Relaxed surfaces of Sc3Cu5 (P4/mmm)

Miller indices refer to the conventional cell with roughly a = 3.2 Å, c = 11.5 Å. A slab's termination, or an adsorbate's site, needn't be the most stable one. Unless it was free, the lattice is the bulk crystal's, which may come from another functional.

A (110) slab (25 Cu and 15 Sc atoms), relaxed in PBEsol:
40
Lattice="4.5781 0 0 0 11.4882 0 0 0 24.0563" pbc="T T F"
Sc 0 0 7.3
Sc 2.289 4.1 7.379
Sc 2.289 7.388 7.379
Cu 2.289 1.414 7.586
Cu 0 2.671 7.59
Cu 0 8.817 7.59
Cu 2.289 10.074 7.586
Cu 0 5.744 7.678
Cu 2.289 5.744 9.532
Cu 0 1.393 9.71
Cu 2.289 2.726 9.732
Cu 2.289 8.762 9.732
Cu 0 10.095 9.71
Sc 2.289 0 9.773
Sc 0 4.155 9.752
Sc 0 7.333 9.752
Sc 0 0 12.028
Cu 2.289 1.504 12.028
Cu 0 2.666 12.028
Sc 2.289 4.194 12.028
Cu 0 5.744 12.028
Sc 2.289 7.294 12.028
Cu 0 8.822 12.028
Cu 2.289 9.984 12.028
Sc 2.289 0 14.284
Cu 0 1.393 14.346
Cu 2.289 2.726 14.325
Sc 0 4.155 14.304
Sc 0 7.333 14.304
Cu 2.289 8.762 14.325
Cu 0 10.095 14.346
Cu 2.289 5.744 14.524
Cu 0 5.744 16.378
Cu 2.289 1.414 16.47
Cu 0 2.671 16.466
Cu 0 8.817 16.466
Cu 2.289 10.074 16.47
Sc 2.289 4.1 16.677
Sc 2.289 7.388 16.677
Sc 0 0 16.756

A (001) slab (5 Cu and 3 Sc atoms), relaxed in PBEsol with the first 4 atoms held:
8
Lattice="3.2372 0 0 0 3.2372 0 0 0 24.8124" pbc="T T F"
Cu 0 0 10.51
Cu 1.619 1.619 11.725
Sc 0 0 13.194
Cu 1.619 1.619 14.663
Cu 0 0 7.625
Sc 1.619 1.619 9.03
Cu 0 0 15.906
Sc 1.619 1.619 17.289

A (111) slab (25 Cu and 15 Sc atoms), relaxed in PBEsol with the first 15 atoms held:
40
Lattice="4.5781 0 0 2.2891 11.714 0 0 0 25.8871" pbc="T T F"
Cu 2.289 4.291 11.104
Sc 4.578 5.837 11.412
Cu 2.289 7.292 11.702
Cu 4.578 8.484 11.94
Sc 2.289 9.925 12.227
Cu 4.578 11.365 12.514
Cu 4.578 0.843 12.751
Sc 2.289 2.299 13.041
Cu 4.578 3.844 13.349
Sc 2.289 5.39 13.657
Cu 4.578 6.845 13.947
Cu 2.289 8.037 14.185
Sc 4.578 9.477 14.472
Cu 2.289 10.918 14.759
Cu 2.289 0.396 14.996
Sc 2.289 10.859 7.693
Cu 4.578 9.359 7.809
Cu 2.289 0.495 8.144
Cu 4.578 1.709 8.385
Sc 2.289 3.161 8.52
Cu 4.578 4.706 9.064
Sc 2.289 6.359 9.123
Cu 4.578 7.698 9.547
Cu 2.289 8.984 9.607
Sc 4.578 10.388 10.034
Cu 4.578 0.061 10.252
Cu 2.289 1.339 10.525
Sc 4.578 2.746 10.814
Sc 4.578 1.837 15.283
Cu 2.289 3.292 15.778
Sc 4.578 4.926 15.862
Cu 2.289 6.389 16.258
Cu 4.578 7.681 16.343
Sc 2.289 8.992 16.842
Cu 4.578 10.439 16.884
Cu 2.289 11.659 17.122
Sc 2.289 1.32 17.602
Cu 4.578 2.982 17.631
Sc 2.289 4.52 18.141
Cu 4.578 6.034 18.057

A (104) slab (25 Cu and 15 Sc atoms), relaxed in PBEsol:
40
Lattice="3.2372 0 0 0 17.3105 0 0 0 23.7745" pbc="T T F"
Cu 0 1.576 7.537
Sc 1.619 3.923 7.522
Sc 0 14.791 7.511
Sc 1.619 8.398 7.665
Cu 1.619 12.498 7.651
Cu 1.619 16.988 7.711
Cu 0 10.595 7.827
Cu 0 6.15 7.906
Sc 1.619 1.584 9.642
Cu 0 16.632 9.555
Cu 1.619 10.226 9.714
Sc 0 12.453 9.73
Cu 1.619 14.657 9.673
Cu 0 3.882 9.756
Cu 0 8.248 9.828
Sc 1.619 6.053 9.95
Cu 0 14.273 11.655
Sc 1.619 16.452 11.739
Cu 0 1.391 11.887
Cu 1.619 7.885 11.871
Sc 0 10.046 11.887
Cu 1.619 12.207 11.903
Sc 1.619 3.64 12.035
Cu 0 5.819 12.119
Sc 1.619 14.039 13.824
Cu 0 11.844 13.946
Sc 0 7.638 14.044
Cu 0 16.209 14.018
Sc 1.619 1.197 14.133
Cu 1.619 5.434 14.101
Cu 1.619 9.866 14.061
Cu 0 3.459 14.219
Cu 0 9.497 15.947
Cu 0 13.941 15.869
Cu 1.619 3.103 16.063
Cu 1.619 7.594 16.123
Sc 1.619 11.694 16.109
Cu 0 1.205 16.237
Sc 0 5.301 16.264
Sc 1.619 16.169 16.252
